Relaxed structures from a DFT study of a Si vacancy near the interface of SiO2 on Si(110)

They can include metastable forms and reference structures, such as a clean host or a free molecule. Learned potentials proposed many of the starting structures, and made any amorphous part.

A periodic cell (H12O146Si303), relaxed in HSE06:
461
Lattice="10.8886 11.5491 0 -10.8886 11.5491 0 -0.1241 0.8352 31.0585" pbc="T T T"
Si 1.523 15.659 0.548
Si 1.532 4.111 0.555
Si -2.925 6.107 0.661
Si 2.873 6.067 0.702
Si 1.444 7.918 0.701
Si -8.149 9.889 0.745
Si 2.726 9.891 0.746
Si -9.368 11.885 0.655
Si 1.505 11.885 0.653
Si -2.954 13.742 0.667
Si 7.935 13.738 0.664
Si 2.869 17.613 0.696
Si -2.925 17.666 0.654
Si 1.449 19.471 0.695
Si -2.83 9.953 0.827
Si 8.063 9.959 0.824
Si -7.968 13.772 0.808
Si 2.911 13.769 0.798
Si -4.203 8.057 0.88
Si 6.684 8.066 0.873
Si -4.256 11.795 0.87
Si 6.628 11.793 0.867
Si -4.206 15.716 0.886
Si 6.68 15.709 0.88
Si 0.027 15.698 2.449
Si 0.023 0.332 2.524
Si -1.377 2.231 2.464
Si 0.035 4.146 2.454
Si -1.367 6.067 2.473
Si 0.006 11.878 2.525
Si -1.387 13.783 2.478
Si -1.364 17.628 2.453
Si -0.008 7.988 2.572
Si -1.35 9.936 2.638
Si 0.002 19.543 2.565
Si -1.338 21.493 2.63
Si 4.08 6.074 2.719
Si -6.877 9.914 2.727
Si 3.992 9.918 2.729
Si 4.073 17.613 2.718
Si -5.503 8.016 2.801
Si 5.384 8.034 2.793
Si -5.531 11.832 2.803
Si 5.347 11.831 2.794
Si -6.818 13.79 2.827
Si 4.059 13.786 2.816
Si -5.476 15.706 2.821
Si 5.407 15.697 2.811
Si -2.7 17.641 4.447
Si 1.297 4.161 4.49
Si -2.693 6.069 4.483
Si 1.295 8 4.55
Si -9.576 11.871 4.531
Si 1.281 11.87 4.536
Si -2.707 13.784 4.495
Si 8.194 13.779 4.476
Si 1.285 15.709 4.486
Si 1.316 19.556 4.535
Si 2.654 6.083 4.566
Si -4.058 7.994 4.625
Si 6.834 8.026 4.612
Si -8.237 9.936 4.604
Si -2.706 9.926 4.579
Si 2.623 9.938 4.604
Si 8.202 9.95 4.572
Si -4.063 11.851 4.614
Si 6.822 11.858 4.599
Si 2.63 13.789 4.633
Si -4.042 15.718 4.635
Si 6.839 15.7 4.626
Si 2.654 17.624 4.572
Si -8.237 13.795 4.653
Si -1.371 2.235 6.436
Si -0.016 4.159 6.447
Si -1.38 6.078 6.449
Si -0.047 15.715 6.431
Si -1.366 17.66 6.382
Si 0.019 0.34 6.496
Si 4.062 6.095 6.457
Si -5.467 7.995 6.513
Si -0.03 8 6.493
Si 5.41 8.034 6.493
Si -6.825 9.931 6.496
Si -1.384 9.928 6.515
Si 4.025 9.959 6.497
Si -5.456 11.86 6.514
Si -0.058 11.87 6.481
Si 5.414 11.869 6.49
Si -6.806 13.8 6.526
Si -1.405 13.791 6.47
Si 4.04 13.789 6.51
Si -5.456 15.729 6.518
Si 5.424 15.703 6.507
Si 4.047 17.619 6.48
Si -0.014 19.572 6.465
Si -1.347 21.51 6.503
Si -2.736 17.669 8.278
Si 1.374 4.16 8.373
Si -2.753 6.078 8.371
Si 2.73 6.085 8.385
Si -4.118 7.999 8.438
Si 1.353 8.006 8.405
Si 6.771 8.03 8.401
Si -8.174 9.932 8.428
Si -2.76 9.925 8.425
Si 8.138 9.946 8.387
Si 2.646 9.975 8.424
Si -9.462 11.908 8.424
Si -4.113 11.86 8.442
Si 1.258 11.902 8.435
Si 6.772 11.866 8.403
Si -2.779 13.805 8.412
Si 2.67 13.789 8.419
Si 8.142 13.783 8.357
Si 1.295 15.701 8.377
Si 6.776 15.702 8.419
Si -4.084 15.761 8.424
Si 2.683 17.619 8.402
Si 1.341 19.554 8.392
Si -8.059 13.854 8.504
Si -1.44 17.636 10.224
Si -1.371 2.22 10.27
Si -0.008 4.147 10.282
Si -1.377 6.07 10.283
Si 4.111 6.116 10.296
Si -0.005 7.989 10.33
Si 5.385 8.08 10.308
Si -1.387 9.913 10.338
Si 4.021 9.977 10.324
Si -10.887 11.852 10.296
Si 5.404 11.873 10.315
Si 4.036 13.787 10.329
Si -0.103 15.699 10.294
Si 5.407 15.703 10.33
Si 4.047 17.627 10.32
Si -0.046 19.542 10.301
Si -1.369 21.482 10.287
Si -5.474 8.004 10.363
Si -6.828 9.937 10.36
Si -5.456 11.873 10.373
Si -0.147 11.915 10.38
Si -6.616 13.937 10.449
Si -1.594 13.867 10.453
Si -5.139 15.98 10.518
Si -3.083 17.439 11.905
Si 1.367 4.127 12.198
Si -2.74 6.05 12.202
Si 2.76 6.032 12.206
Si 6.765 7.992 12.2
Si 8.158 9.896 12.195
Si -9.525 11.826 12.216
Si 1.295 11.823 12.242
Si 6.784 11.809 12.213
Si 8.143 13.742 12.183
Si -8.149 13.757 12.231
Si 2.65 13.75 12.226
Si 1.286 15.676 12.197
Si 6.786 15.672 12.229
Si 2.669 17.59 12.222
Si 1.299 19.507 12.232
Si -4.108 7.976 12.286
Si 1.372 7.954 12.254
Si -8.21 9.877 12.271
Si -2.726 9.883 12.264
Si 2.68 9.91 12.26
Si -4.12 11.787 12.297
Si -3.073 13.891 12.475
Si -5.157 15.35 13.931
Si -1.616 17.474 13.91
Si 4.294 5.874 13.99
Si -1.358 2.168 14.073
Si -0.005 4.096 14.108
Si -1.373 6.03 14.108
Si 5.413 11.784 14.122
Si -6.773 13.654 14.12
Si -1.423 13.702 14.141
Si 4.057 13.697 14.102
Si -0.106 15.644 14.09
Si 5.398 15.627 14.13
Si 4.061 17.574 14.121
Si -0.154 19.413 14.086
Si -1.401 21.409 14.127
Si -0.016 23.337 14.128
Si -5.483 7.937 14.211
Si 0.011 7.933 14.178
Si 5.431 7.931 14.15
Si -6.892 9.812 14.232
Si -1.375 9.841 14.184
Si 4.042 9.853 14.192
Si -5.507 11.703 14.177
Si -0.051 11.786 14.165
Si 1.5 4.063 15.925
Si 2.856 5.955 15.908
Si 1.417 15.623 15.909
Si -2.847 17.533 15.903
Si -2.808 6.014 15.967
Si 8.067 9.865 16.011
Si 6.781 11.818 16.027
Si -8.097 13.664 16.046
Si 2.75 13.687 16.032
Si 8.208 13.714 15.994
Si -4.085 15.545 16.013
Si 6.789 15.607 16.019
Si 2.68 17.572 16.006
Si 1.386 7.878 16.096
Si 6.701 7.937 16.148
Si -8.293 9.809 16.144
Si -2.805 9.843 16.058
Si 2.682 9.856 16.144
Si -9.562 11.804 16.064
Si -4.107 11.783 16.062
Si 1.324 11.807 16.086
Si -2.663 13.672 16.105
Si 1.198 19.426 16.079
Si -4.189 7.936 16.192
Si -1.408 17.433 17.727
Si 0.195 4.157 17.816
Si -1.363 5.902 17.771
Si 0.165 15.703 17.828
Si -1.246 2.302 17.881
Si 4.066 5.913 17.916
Si -1.442 9.91 17.941
Si 4.015 17.478 17.937
Si -1.485 21.486 17.916
Si -0.148 7.905 17.956
Si -5.452 11.708 17.983
Si -0.025 11.774 18.033
Si 5.451 11.76 17.969
Si -6.771 13.654 17.992
Si 4.116 13.698 17.969
Si -1.228 13.822 17.97
Si -5.435 15.569 17.959
Si 5.463 15.618 17.968
Si -0.257 19.462 17.963
Si -0.05 23.341 17.994
Si -5.63 7.883 18.148
Si 5.288 7.887 18.134
Si -6.954 9.903 18.133
Si 3.995 9.93 18.137
O -2.35 17.002 19.017
O -2.27 5.486 19.092
O 8.623 14.292 19.102
O 3.079 5.866 19.227
H -7.673 13.678 19.18
H 3.222 13.71 19.163
O -2.219 14.26 19.213
O 0.986 4.281 19.272
O -2.323 10.042 19.337
O 8.533 10.098 19.311
O -4.481 11.593 19.307
O 6.414 11.686 19.303
O -4.503 15.555 19.322
O 6.392 15.653 19.336
O 0.989 15.869 19.26
O 3.11 17.421 19.305
O -10.04 11.59 19.358
O 0.884 11.56 19.384
O -7.796 10.239 19.523
O 3.147 10.248 19.53
O -4.842 7.619 19.589
O 6.077 7.637 19.578
Si -2.915 4.116 19.67
Si -2.931 15.642 19.676
Si 1.911 5.275 20.162
Si 0.314 7.873 20.25
Si -3.446 10.777 20.234
Si 7.427 10.834 20.224
Si 1.895 16.846 20.186
Si 0.256 19.433 20.245
Si -9.159 10.634 20.325
Si 1.784 10.617 20.344
O 1.069 6.52 20.746
O 1.081 9.218 20.727
O 1.041 18.097 20.741
O 1 20.796 20.703
H -1.017 7.886 20.883
H -1.067 19.428 20.894
Si -4.791 8.131 21.116
Si 6.118 8.161 21.102
O -4.194 9.63 21.087
O 6.671 9.677 21.062
O -2.6 4.107 21.229
O -2.644 15.743 21.234
O -2.815 11.841 21.273
O 8.072 11.874 21.277
O 2.52 4.473 21.41
O 2.461 16.033 21.448
O -8.983 11.43 21.71
O 1.945 11.42 21.727
O -6.266 8.2 21.789
O 4.644 8.202 21.785
O -3.93 7.153 22.098
O -3.891 18.744 22.079
O -7.837 13.614 22.336
O 3.055 13.624 22.343
O -5.945 15.465 22.33
O 4.919 15.49 22.333
Si -7.541 15.192 22.491
Si 3.325 15.207 22.505
Si -2.177 4.573 22.694
Si -2.182 16.137 22.706
O -1.714 6.131 22.784
Si -3.191 12.336 22.767
Si 7.684 12.358 22.771
O -4.264 13.532 22.77
O 6.592 13.538 22.772
O -1.702 17.688 22.818
Si -8.846 12.495 22.917
Si 2.057 12.497 22.926
O -0.952 3.685 23.227
O -0.961 15.216 23.191
Si -2.801 7.232 23.276
Si -2.785 18.805 23.279
O 0.675 1.657 23.415
Si -6.448 8.319 23.393
Si 4.458 8.325 23.388
O -2.484 8.824 23.43
O 0.685 13.206 23.415
Si -4.81 14.925 23.362
Si 6.061 14.941 23.355
O -2.464 20.397 23.44
O -3.888 11.124 23.539
O 6.998 11.134 23.535
O -1.862 12.766 23.549
O -3.547 4.361 23.552
O 9.005 12.796 23.561
O -3.539 15.904 23.579
O -7.68 9.273 23.757
O 3.232 9.286 23.752
Si -0.705 13.807 23.947
Si -0.706 2.264 23.962
O 2.935 4.019 24.02
O 4.101 6.862 23.998
O -5.069 8.886 24.037
O 5.838 8.888 24.035
O 2.92 15.571 24.038
O 4.093 18.403 24.005
Si -3.663 9.68 24.18
Si 7.236 9.696 24.183
O -8.228 11.756 24.222
O 2.671 11.766 24.236
H 0.409 9.162 24.604
O 0.808 10.031 24.617
H 0.383 20.721 24.637
O 0.791 21.586 24.627
Si 2.402 10.253 24.748
O -3.048 6.819 24.843
Si -8.502 10.25 24.75
O -5.554 14.788 24.803
O 5.33 14.809 24.803
O -3.055 18.391 24.843
Si -6.998 15.324 25.314
Si 3.884 15.329 25.325
Si 3.602 6.684 25.532
Si 3.594 18.234 25.539
O -0.79 2.523 25.569
O -0.803 14.082 25.551
O 2.002 6.948 25.655
O -3.279 9.912 25.73
O 7.615 9.936 25.733
O 1.995 18.501 25.656
O -0.596 7.151 25.938
O -0.602 18.705 25.94
O -1.811 4.876 26.144
O 3.998 5.21 26.062
Si -2.074 6.468 26.091
O -1.822 16.434 26.137
O 3.986 16.762 26.078
Si -2.082 18.027 26.088
O -7.999 10.018 26.277
O 2.899 10.016 26.276
H -4.196 12.244 26.257
H 6.662 12.255 26.256
O -7.633 14.222 26.293
O 3.258 14.218 26.299
O -6.527 7.822 26.377
O 4.369 7.819 26.375
Si 0.809 7.038 26.74
Si -1.423 14.989 26.742
Si 0.803 18.591 26.741
Si -1.416 3.433 26.753
Si -4.095 10.876 26.762
Si 6.789 10.89 26.764
O 5.344 10.239 26.968
O -5.553 10.251 26.953
Si -6.8 9.264 27.06
Si 4.093 9.258 27.061
O -2.755 7.036 27.439
O -2.744 14.361 27.45
O -2.763 18.592 27.436
O 8.146 14.356 27.451
O -9.486 12.854 27.616
O 1.392 12.851 27.615
O 0.883 5.774 27.711
O 1.016 8.313 27.695
Si -8.216 13.837 27.735
Si 2.665 13.831 27.737
O 0.881 17.326 27.711
O 1.011 19.866 27.696
O -0.38 3.582 27.991
O -0.382 15.135 27.975
O -3.378 10.869 28.207
O 7.515 10.899 28.205
O -1.003 12.025 28.385
O 9.896 12.039 28.387
O 2.201 3.643 28.491
O -1.185 9.428 28.541
O 2.194 15.187 28.491
O -1.187 20.992 28.537
Si 0.815 4.461 28.619
O -7.012 8.902 28.626
O 3.869 8.895 28.625
O -7.111 13.066 28.631
O 3.768 13.056 28.633
Si 0.81 16.009 28.614
O -3.498 4.966 28.742
O -3.49 16.52 28.744
Si -3.467 6.562 28.803
Si -10.318 12.126 28.788
Si 0.56 12.12 28.786
Si -3.414 14.925 28.814
Si 7.467 14.921 28.81
Si -3.471 18.116 28.801
O -4.976 7.147 28.886
Si 0.378 9.183 28.878
Si -1.947 10.809 28.902
Si 8.946 10.826 28.899
O -4.935 14.417 28.909
O 5.945 14.413 28.898
O -4.983 18.691 28.884
Si 0.375 20.739 28.877
O 1.132 10.614 28.952
O 1.136 22.166 28.951
Si -6.125 8.003 29.645
Si 4.761 8.004 29.644
Si -6.072 13.634 29.727
Si 4.811 13.629 29.722
O -2.598 7.002 30.111
O -2.567 14.498 30.14
O 8.313 14.49 30.134
O -2.602 18.563 30.104
O 0.584 4.847 30.172
O -10.184 12.881 30.215
O 0.688 12.877 30.213
O 0.573 16.394 30.167
O 0.505 8.511 30.339
O 0.501 20.069 30.337
O 3.758 18.566 30.447
O 3.76 7.021 30.453
O -2.073 10.899 30.502
O 8.819 10.912 30.5
O -5.363 12.471 30.593
O 5.526 12.469 30.586
O -5.375 9 30.667
O 5.518 9.007 30.656
H -7.333 10.732 30.661
H 3.546 10.731 30.665
O -6.886 14.602 30.733
O 3.996 14.598 30.726
H -5.3 16.602 30.822
H 5.592 16.594 30.811

A periodic cell (H12O146Si303, charge -1, net moment 1 μB), relaxed in HSE06:
461
Lattice="10.8886 11.5491 0 -10.8886 11.5491 0 -0.1241 0.8352 31.0585" pbc="T T T"
Si 1.533 4.094 0.562
Si 1.52 15.639 0.551
Si 2.878 6.044 0.716
Si -2.925 6.089 0.663
Si 1.45 7.898 0.713
Si -9.37 11.866 0.668
Si 1.506 11.865 0.661
Si -2.959 13.72 0.68
Si 7.935 13.714 0.668
Si -2.935 17.638 0.683
Si 2.865 17.593 0.701
Si 1.438 19.445 0.712
Si -8.158 9.864 0.759
Si -2.827 9.934 0.834
Si 2.73 9.87 0.758
Si 8.058 9.932 0.836
Si 2.91 13.749 0.803
Si -7.965 13.754 0.814
Si -4.204 8.038 0.883
Si 6.678 8.04 0.894
Si -4.263 11.77 0.873
Si 6.625 11.77 0.867
Si 6.681 15.688 0.882
Si -4.208 15.689 0.953
Si 0.021 0.301 2.534
Si -1.375 2.203 2.466
Si 0.036 4.12 2.458
Si -1.363 6.043 2.471
Si 0.009 11.853 2.531
Si -1.388 13.758 2.487
Si 0.029 15.669 2.456
Si -1.376 17.588 2.495
Si 0.001 7.959 2.583
Si -1.343 9.91 2.642
Si -0.009 19.505 2.586
Si -1.342 21.459 2.642
Si 4.081 6.034 2.742
Si -6.89 9.884 2.74
Si 3.997 9.884 2.741
Si 4.071 17.588 2.72
Si -5.506 7.993 2.801
Si 5.383 7.993 2.817
Si -5.537 11.802 2.808
Si 5.348 11.8 2.797
Si -6.819 13.765 2.837
Si 4.06 13.759 2.818
Si 5.407 15.673 2.811
Si -5.468 15.674 2.907
Si 1.293 4.129 4.497
Si -2.693 6.046 4.475
Si -9.583 11.837 4.544
Si 1.289 11.836 4.541
Si 8.192 13.745 4.473
Si -2.701 13.757 4.511
Si 1.286 15.678 4.494
Si -2.697 17.585 4.516
Si 2.667 6.037 4.599
Si -4.052 7.975 4.617
Si 1.308 7.96 4.563
Si 6.836 7.966 4.635
Si -8.253 9.896 4.619
Si -2.699 9.904 4.579
Si 2.633 9.9 4.619
Si 8.19 9.897 4.579
Si -4.061 11.827 4.614
Si 6.828 11.817 4.598
Si 2.635 13.758 4.639
Si 6.846 15.673 4.619
Si 2.654 17.594 4.577
Si 1.293 19.511 4.565
Si -8.239 13.765 4.66
Si -4.052 15.674 4.755
Si -1.382 2.194 6.436
Si -0.037 4.127 6.441
Si -1.385 6.054 6.442
Si -0.033 15.677 6.45
Si -0.025 0.275 6.484
Si 4.071 6.031 6.51
Si -5.458 7.977 6.503
Si -0.024 7.969 6.498
Si 5.432 7.96 6.525
Si -6.822 9.908 6.494
Si -1.375 9.901 6.513
Si 4.066 9.89 6.494
Si -5.458 11.838 6.51
Si -0.039 11.835 6.491
Si 5.43 11.82 6.491
Si 4.068 13.75 6.501
Si -6.818 13.767 6.542
Si -1.4 13.761 6.482
Si 5.436 15.674 6.499
Si -1.402 17.586 6.49
Si 4.069 17.598 6.468
Si -0.037 19.508 6.508
Si -1.375 21.443 6.514
Si -5.433 15.674 6.708
Si 1.338 4.126 8.367
Si 2.719 6.032 8.425
Si -2.761 6.057 8.36
Si -4.113 7.986 8.428
Si 1.361 7.966 8.411
Si -8.168 9.905 8.424
Si -2.764 9.917 8.409
Si 2.72 9.891 8.423
Si 8.125 9.877 8.411
Si -9.53 11.83 8.403
Si -4.114 11.849 8.433
Si 1.361 11.82 8.392
Si 6.779 11.812 8.41
Si 2.716 13.747 8.411
Si 8.131 13.742 8.356
Si -8.175 13.766 8.445
Si -2.752 13.772 8.438
Si 1.362 15.675 8.359
Si 6.782 15.673 8.413
Si -2.755 17.577 8.444
Si 2.72 17.6 8.39
Si 1.363 19.525 8.404
Si 6.771 7.949 8.454
Si -4.13 15.674 8.749
Si -1.389 2.19 10.269
Si -0.046 4.128 10.272
Si -1.391 6.063 10.271
Si -0.04 7.994 10.304
Si -1.383 9.921 10.307
Si -0.009 11.831 10.307
Si 5.423 11.808 10.328
Si 4.072 13.742 10.328
Si -1.363 13.756 10.332
Si -0.004 15.679 10.268
Si 5.424 15.673 10.327
Si -1.366 17.597 10.337
Si 4.077 17.606 10.313
Si -0.002 19.513 10.323
Si -1.383 21.419 10.309
Si -0.046 23.35 10.293
Si 4.055 6.028 10.375
Si 5.431 7.943 10.388
Si -5.463 7.988 10.354
Si -6.809 9.92 10.351
Si 4.079 9.874 10.35
Si -5.462 11.854 10.358
Si -6.84 13.769 10.388
Si -5.491 15.672 10.853
Si 1.31 4.133 12.191
Si -2.749 6.072 12.191
Si 2.622 6.096 12.21
Si 1.292 8.013 12.24
Si 8.152 9.829 12.227
Si -2.738 9.963 12.225
Si -9.603 11.778 12.224
Si 1.352 11.812 12.224
Si 6.807 11.772 12.221
Si -4.035 11.946 12.223
Si -8.287 13.704 12.214
Si 2.691 13.748 12.224
Si 8.135 13.727 12.185
Si -2.777 13.997 12.194
Si 1.349 15.682 12.195
Si 6.799 15.675 12.227
Si -2.773 17.347 12.201
Si 2.711 17.602 12.22
Si 1.36 19.53 12.244
Si 6.853 7.847 12.27
Si -4.085 8.022 12.265
Si -8.181 9.903 12.263
Si 2.705 9.896 12.261
Si -5.489 15.667 13.542
Si 4.078 6.049 14.032
Si -1.346 13.75 14.036
Si -6.821 13.759 14.019
Si -1.372 2.183 14.077
Si -0.048 4.125 14.103
Si -1.395 6.069 14.103
Si -0.008 11.826 14.135
Si 5.429 11.806 14.122
Si -5.458 11.857 14.093
Si 4.092 13.723 14.101
Si -0.003 15.676 14.116
Si 5.418 15.663 14.129
Si -1.363 17.609 14.055
Si 4.106 17.628 14.113
Si -5.459 8.011 14.188
Si -0.044 7.996 14.17
Si 5.43 7.962 14.16
Si -6.825 9.927 14.196
Si -1.393 9.916 14.152
Si 4.062 9.88 14.194
Si 0.001 19.518 14.163
Si -1.393 21.413 14.157
Si -0.046 23.344 14.152
Si -4.116 15.647 15.605
Si 1.459 4.106 15.91
Si 2.723 6.053 15.948
Si -2.681 13.782 15.947
Si 1.509 15.654 15.91
Si -2.816 17.582 15.897
Si -2.823 6.062 15.963
Si -2.82 9.929 16.025
Si 8.067 9.882 16.029
Si 6.788 11.839 16.03
Si -4.103 11.883 16.01
Si -8.1 13.732 15.979
Si 2.8 13.706 16.039
Si 8.205 13.742 16.002
Si 6.794 15.642 16.026
Si 2.742 17.623 16.006
Si 1.312 7.964 16.102
Si -8.197 9.909 16.143
Si 2.685 9.889 16.136
Si 1.35 11.843 16.062
Si -9.54 11.855 16.053
Si 1.327 19.524 16.119
Si -4.182 8.002 16.176
Si 6.697 7.96 16.16
Si -5.386 15.656 17.652
Si -1.372 17.474 17.717
Si 0.177 4.194 17.808
Si -1.381 5.939 17.766
Si 0.203 15.745 17.783
Si -1.244 2.329 17.884
Si 4.059 5.946 17.859
Si -0.207 7.967 17.946
Si -1.468 9.978 17.918
Si -6.726 13.757 17.888
Si -1.241 13.9 17.858
Si 4.047 17.525 17.946
Si -0.213 19.507 17.933
Si -1.462 21.517 17.914
Si -5.418 11.805 17.957
Si -0.039 11.834 17.976
Si 5.465 11.78 17.973
Si 4.144 13.723 17.982
Si 5.475 15.653 17.98
Si -0.029 23.378 17.986
Si -5.61 7.942 18.142
Si 5.268 7.919 18.13
Si -6.893 9.991 18.138
Si 3.984 9.968 18.132
O -4.382 15.677 18.968
O -2.273 5.507 19.094
H -7.585 13.887 19.102
O 8.621 14.306 19.109
O -2.176 17.075 19.109
O 3.204 5.745 19.248
H 3.239 13.735 19.168
O -2.156 14.324 19.169
O 0.998 15.888 19.239
O 0.982 4.338 19.255
O -2.334 10.111 19.323
O 8.573 10.113 19.326
O -4.451 11.712 19.291
O 6.436 11.682 19.301
O 3.119 17.451 19.301
O -10.025 11.623 19.357
O 0.851 11.646 19.352
O 6.397 15.674 19.355
O -7.755 10.315 19.523
O 3.111 10.306 19.507
O 6.043 7.641 19.58
O -4.814 7.662 19.579
Si -2.897 15.705 19.588
Si -2.909 4.134 19.674
Si 1.95 5.291 20.14
Si 0.321 7.914 20.216
Si -3.454 10.848 20.218
Si 7.446 10.834 20.224
Si 1.898 16.866 20.167
Si 0.27 19.457 20.222
Si -9.136 10.663 20.311
Si 1.743 10.686 20.305
O 1.174 6.604 20.666
O 1.028 9.294 20.687
O 1.041 18.114 20.726
O 1.047 20.808 20.666
H -0.981 7.85 20.903
H -1.042 19.476 20.892
Si -4.775 8.181 21.101
Si 6.091 8.174 21.098
O -4.221 9.697 21.057
O 6.684 9.675 21.056
O -2.583 4.121 21.232
O -2.84 15.746 21.185
O -2.819 11.879 21.289
O 8.075 11.877 21.288
O 2.456 4.488 21.437
O 2.458 16.051 21.435
O -8.992 11.433 21.718
O 1.91 11.465 21.704
O -6.247 8.22 21.79
O 4.618 8.247 21.781
O -3.9 7.207 22.076
O -3.947 18.747 22.092
O -7.864 13.623 22.343
O -5.986 15.471 22.327
O 4.912 15.502 22.327
O 3.043 13.643 22.351
Si -7.583 15.204 22.496
Si 3.316 15.226 22.496
Si -2.274 16.129 22.632
Si -2.179 4.586 22.7
O -1.711 6.142 22.79
Si -3.218 12.343 22.782
Si 7.673 12.365 22.773
O -4.299 13.532 22.787
O 6.581 13.546 22.767
O -1.761 17.669 22.762
Si -8.863 12.497 22.922
Si 2.026 12.523 22.914
O -1.052 15.189 23.087
O -0.96 3.697 23.246
Si -2.789 7.256 23.272
Si 6.052 14.95 23.347
Si -2.814 18.799 23.266
O 0.655 1.653 23.42
Si -6.435 8.326 23.393
Si 4.437 8.348 23.386
O -2.469 8.847 23.444
O 0.652 13.241 23.388
Si -4.853 14.929 23.359
O -2.487 20.392 23.423
O -3.557 4.373 23.545
O -3.918 11.122 23.54
O 6.988 11.14 23.539
O -1.896 12.754 23.59
O 8.985 12.811 23.577
O -3.588 15.915 23.571
O -7.659 9.289 23.762
O 3.21 9.305 23.759
Si -0.746 13.827 23.914
Si -0.718 2.271 23.971
O 2.9 4.027 24.029
O 4.083 6.88 23.991
O 5.816 8.904 24.04
O 2.912 15.592 24.032
O 4.088 18.411 23.999
O -5.055 8.873 24.051
Si -3.661 9.688 24.19
Si 7.223 9.697 24.176
O -8.243 11.764 24.23
O 2.624 11.782 24.229
H 0.391 9.163 24.636
O 0.785 10.034 24.642
H 0.409 20.694 24.614
O 0.799 21.566 24.629
O -3.047 6.831 24.837
Si -8.497 10.253 24.753
Si 2.378 10.269 24.755
O -5.591 14.789 24.803
O 5.32 14.816 24.796
O -3.051 18.396 24.839
Si -7.029 15.331 25.319
Si 3.874 15.336 25.318
Si 3.587 6.695 25.524
O -0.811 14.137 25.513
Si 3.588 18.239 25.532
O -0.791 2.524 25.579
O 1.986 6.953 25.647
O -3.273 9.929 25.737
O 7.612 9.927 25.726
O 1.988 18.507 25.651
O -0.605 7.146 25.95
O -0.607 18.712 25.953
O -1.827 4.874 26.144
O 3.98 5.221 26.057
Si -2.085 6.468 26.091
O 3.979 16.767 26.075
Si -2.091 18.04 26.096
O -1.838 16.449 26.151
O -7.996 10.024 26.282
O 2.892 10.035 26.28
H 6.679 12.248 26.266
H -4.205 12.251 26.28
O -7.66 14.23 26.301
O 3.25 14.22 26.289
O -6.532 7.823 26.374
O 4.348 7.827 26.374
Si 0.804 7.032 26.744
Si -1.429 15.002 26.735
Si 0.803 18.59 26.745
Si -1.424 3.434 26.759
Si -4.095 10.879 26.774
Si 6.792 10.878 26.764
O -5.549 10.244 26.962
O 5.339 10.242 26.961
Si -6.8 9.262 27.064
Si 4.084 9.267 27.063
O -2.772 7.031 27.437
O -2.773 18.595 27.45
O 8.142 14.347 27.453
O -2.739 14.36 27.452
O -9.498 12.844 27.629
O 1.393 12.842 27.615
O 0.892 5.765 27.709
O 1.018 8.304 27.701
Si -8.229 13.829 27.745
Si 2.665 13.825 27.73
O 0.888 17.32 27.708
O 1.021 19.858 27.707
O -0.391 3.589 27.997
O -0.378 15.131 27.961
O -3.374 10.863 28.217
O 7.515 10.869 28.206
O -0.998 12.014 28.389
O 9.889 12.021 28.403
O 2.191 3.63 28.508
O 2.196 15.179 28.486
O -1.183 20.972 28.54
Si 0.81 4.458 28.627
O -7.013 8.894 28.628
O 3.873 8.9 28.63
O -1.181 9.417 28.551
O 3.772 13.049 28.619
O -7.115 13.053 28.626
Si 0.812 16.003 28.61
O -3.494 4.955 28.743
O -3.515 16.51 28.741
Si -3.476 6.551 28.805
Si -10.325 12.113 28.803
Si 0.566 12.109 28.789
Si -3.42 14.917 28.816
Si 7.465 14.909 28.815
Si -3.481 18.106 28.813
O -4.989 7.126 28.885
Si 0.382 9.172 28.889
Si -1.942 10.799 28.91
Si 8.942 10.801 28.908
O -4.936 14.393 28.905
O 5.943 14.405 28.9
O -4.99 18.688 28.892
Si 0.377 20.725 28.889
O 1.137 10.602 28.954
O 1.133 22.155 28.964
Si -6.131 7.99 29.647
Si 4.755 8 29.653
Si -6.074 13.613 29.726
Si 4.81 13.614 29.719
O -2.605 6.993 30.109
O -2.577 14.498 30.147
O 8.311 14.472 30.136
O -2.615 18.529 30.128
O 0.579 4.847 30.179
O -10.189 12.867 30.228
O 0.697 12.862 30.216
O 0.574 16.38 30.163
O 0.514 8.497 30.345
O 0.496 20.051 30.347
O 3.749 18.557 30.447
O 3.751 7.014 30.455
O -2.069 10.889 30.509
O 8.811 10.876 30.507
O -5.364 12.448 30.589
O 5.527 12.453 30.58
O -5.37 8.983 30.664
O 5.513 8.992 30.675
H -7.344 10.698 30.674
H 3.545 10.713 30.674
O -6.889 14.579 30.731
O 3.989 14.577 30.723
H 5.597 16.572 30.809
H -5.336 16.578 30.917
